Relaxed crystal structures

CrWN2 (P-3m1), relaxed in r2SCAN:
{"group": "P-3m1", "cell": {"a": 2.839, "c": 5.405}, "sites": [["Cr", "1a", 0, 0, 0], ["W", "1b", 0, 0, 0.5], ["N", "2d", "1/3", "2/3", 0.2321]]}

CrWN2 (R-3m), relaxed in r2SCAN:
{"group": "R-3m", "cell": {"a": 5.651, "c": 13.672}, "sites": [["Cr", "9e", 0.5, 0, 0], ["W", "9d", 0.5, 0, 0.5], ["N", "18h", 0.1703, 0.8297, 0.0799]]}

CrN (Pm-3m), relaxed in r2SCAN:
{"group": "Pm-3m", "cell": {"a": 3.825}, "sites": [["Cr", "3c", 0, 0.5, 0.5], ["N", "3d", 0.5, 0, 0]]}

CrMoN2 (P-1), relaxed in r2SCAN:
{"group": "P-1", "cell": {"a": 5.309, "b": 5.742, "c": 5.743, "alpha": 60.02, "beta": 89.98, "gamma": 90}, "sites": [["Cr", "2i", 0.0029, 0.2563, 0.0149], ["Cr", "2i", 0.0056, 0.7493, 0.4991], ["Mo", "2i", 0.4981, 0.253, 0.5264], ["Mo", "2i", 0.4998, 0.7765, 0.9972], ["N", "2i", 0.2171, 0.0836, 0.8394], ["N", "2i", 0.2288, 0.5796, 0.3217], ["N", "2i", 0.24, 0.0815, 0.3449], ["N", "2i", 0.2475, 0.5823, 0.8275]]}

FeCr3N8 (P-6m2), relaxed in r2SCAN:
{"group": "P-6m2", "cell": {"a": 5.469, "c": 3.683}, "sites": [["Fe", "1a", 0, 0, 0], ["Cr", "3j", 0.501, 0.499, 0], ["N", "2i", "2/3", "1/3", 0.3169], ["N", "6n", 0.1722, 0.8278, 0.324]]}

Cr3CoB2 (Fmm2), no spin, relaxed in r2SCAN:
{"group": "Fmm2", "cell": {"a": 4.186, "b": 7.102, "c": 7.236}, "sites": [["Co", "4a", 0, 0, 0.165], ["Cr", "4a", 0, 0, 0.8331], ["Cr", "8c", 0, 0.1603, 0.4946], ["B", "8b", 0.25, 0.25, 0.2444]]}

CoAlCr2N4 (R-3m), relaxed in r2SCAN:
{"group": "R-3m", "cell": {"a": 2.882, "c": 28.289}, "sites": [["Co", "3a", 0, 0, 0], ["Al", "3b", 0, 0, 0.5], ["Cr", "6c", 0, 0, 0.2512], ["N", "6c", 0, 0, 0.1263], ["N", "6c", 0, 0, 0.3721]]}

CrMoN2 (Pmn21), relaxed in r2SCAN:
{"group": "Pmn2_1", "cell": {"a": 2.849, "b": 10.636, "c": 4.998}, "sites": [["Mo", "2a", 0, 0.1333, 0.022], ["Mo", "2a", 0, 0.8685, 0.966], ["Cr", "2a", 0, 0.3853, 0.9906], ["Cr", "2a", 0, 0.6183, -0.0006], ["N", "2a", 0, 0.9914, 0.3258], ["N", "2a", 0, 0.2612, 0.6624], ["N", "2a", 0, 0.7292, 0.6601], ["N", "2a", 0, 0.4987, 0.3232]]}
